Relaxed surfaces of GeThO4 (I41/a)

Miller indices refer to the conventional cell with roughly a = 5.2 Å, c = 11.6 Å. A slab's termination, or an adsorbate's site, needn't be the most stable one. Unless it was free, the lattice is the bulk crystal's, which may come from another functional.

A (001) slab (4 Ge, 16 O and 4 Th atoms), relaxed in r2SCAN:
24
Lattice="5.1518 0 0 0 5.1518 0 0 0 26.099" pbc="T T F"
O 3.805 0.945 7.88
O 1.346 4.207 7.88
Ge 2.576 0 8.695
Th 0 2.576 8.753
O 1.732 1.295 9.618
O 3.42 3.857 9.618
O 4.378 1.331 10.721
O 0.774 3.821 10.721
Ge 0 0 11.6
Th 2.576 2.576 11.607
O 1.315 0.76 12.507
O 3.837 4.391 12.507
O 3.837 1.816 13.592
O 1.315 3.336 13.592
Th 2.576 0 14.492
Ge 0 2.576 14.499
O 0.774 1.245 15.378
O 4.378 3.907 15.378
O 3.42 1.281 16.481
O 1.732 3.871 16.481
Th 0 0 17.346
Ge 2.576 2.576 17.404
O 1.346 1.631 18.219
O 3.805 3.521 18.219

A (112) slab (8 Ge, 32 O and 8 Th atoms), relaxed in r2SCAN:
48
Lattice="6.8267 0 0 0 7.2858 0 0 0 27.5709" pbc="T T F"
O 6.806 0.649 7.965
O 4.466 5.246 8.428
O 6.611 3.447 8.603
O 3.984 2.256 8.764
Th 5.045 0.05 9.035
Th 1.351 1.969 9
Ge 4.96 3.721 9.09
O 2.497 7.064 9.182
Ge 1.695 5.738 9.906
O 2.178 4.075 9.968
O 6.805 5.932 10.094
O 6.434 1.448 10.543
O 4.863 4.003 10.917
O 2.421 1.516 11.384
O 4.566 6.927 11.461
O 2.032 5.939 11.79
Ge 3.055 0.098 12.184
Ge 6.377 1.816 12.245
Th 2.97 3.578 12.211
Th 6.251 5.432 12.285
O 0.53 3.289 12.418
O 4.81 2.209 13.007
O 0.059 0.333 13.101
O 4.36 5.121 13.649
O 2.987 0.343 13.922
O 0.462 5.131 14.47
O 2.537 3.255 14.564
O 6.817 2.175 15.153
Th 1.096 0.033 15.285
Ge 0.97 3.648 15.326
Th 4.377 1.886 15.36
Ge 4.292 5.366 15.387
O 5.315 6.812 15.781
O 2.781 5.823 16.11
O 4.927 3.948 16.187
O 2.484 1.461 16.654
O 0.913 4.016 17.028
O 0.542 6.818 17.477
O 5.169 1.389 17.603
Ge 5.652 7.012 17.665
O 4.85 5.686 18.389
Ge 2.387 1.743 18.48
Th 2.302 5.414 18.536
Th 5.996 3.495 18.571
O 3.363 3.208 18.807
O 0.736 2.017 18.968
O 2.881 0.219 19.143
O 0.541 4.815 19.606

A (103) slab (8 Ge, 32 O and 8 Th atoms), relaxed in r2SCAN:
48
Lattice="5.1518 0 0 -2.5759 9.6463 0 0 0 27.7238" pbc="T T F"
O 1.112 4.384 7.918
O 2.089 7.209 7.948
O 0.56 1.563 8.251
Ge 2 5.66 8.63
O -0.586 8.168 8.943
Th 2.553 9.25 8.87
Th -0.074 3.255 9.447
O 3.373 5 9.54
O 3.647 1.423 9.844
O 0.921 5.844 10.203
Ge 0 7.404 10.369
O 1.362 8.451 10.795
O 1.115 0.326 10.938
O 1.755 3.028 11.055
Ge 2.493 1.415 11.153
O -1.272 7.139 11.553
O -0.744 3.667 11.944
Th 2.614 5.14 11.939
O 3.315 0.939 12.648
Th 2.559 8.961 12.74
O 1.319 6.917 13.064
Ge -0.012 3.135 13.468
O 0.718 1.529 13.57
O 1.326 4.261 13.748
O -1.326 5.77 13.976
O -0.718 8.502 14.153
Ge 0.012 6.896 14.256
O 3.833 3.114 14.66
Th 2.593 1.07 14.983
O 1.837 9.092 15.075
Th 2.538 4.891 15.785
O 0.744 6.364 15.78
O 1.272 2.892 16.17
Ge 2.659 8.616 16.571
O -1.755 7.003 16.669
O 1.461 0.058 16.786
O 3.79 1.58 16.929
Ge 0 2.626 17.355
O -0.921 4.187 17.521
O 1.505 8.608 17.88
O 1.779 5.031 18.184
Th 0.074 6.776 18.277
O 0.586 1.862 18.78
Th 2.599 0.781 18.854
Ge 3.152 4.371 19.094
O -0.56 8.468 19.473
O 3.063 2.822 19.776
O -1.112 5.647 19.806

A (110) slab (6 Ge, 24 O and 6 Th atoms), relaxed in r2SCAN:
36
Lattice="6.8267 0 0 -2.9388 6.1618 0 0 0 25.4984" pbc="T T F"
O -0.017 3.938 7.606
O -1.765 6.111 8.081
Th 3.3 0.047 8.218
O 5.44 1.266 8.378
O 2.818 2.229 8.514
Ge -0.855 2.901 8.654
O 1.992 4.811 9.459
Ge 2.094 3.086 9.797
O 4.905 3.776 9.774
Th -2.867 6.044 9.892
O 0.388 2.442 10.033
O 2.473 0.127 10.407
O 4.987 0.746 11.429
O 2.848 2.946 11.405
Ge 3.444 0.001 11.867
Th 5.324 3.056 11.948
O -2.403 5.286 12.212
O 0.417 4.431 12.294
O 0.058 1.731 13.204
O 2.877 0.876 13.287
Th 1.977 3.106 13.551
Ge 3.857 6.161 13.631
O 4.453 3.215 14.094
O 2.314 5.416 14.069
O -1.998 6.035 15.091
O 0.087 3.72 15.466
Th 3.341 0.118 15.607
O 2.396 2.386 15.724
Ge 5.207 3.076 15.701
O 5.309 1.351 16.039
Ge 1.329 3.261 16.845
O 4.483 3.933 16.984
O 1.862 4.896 17.121
Th -2.826 6.115 17.28
O 2.24 0.051 17.417
O 0.491 2.223 17.892
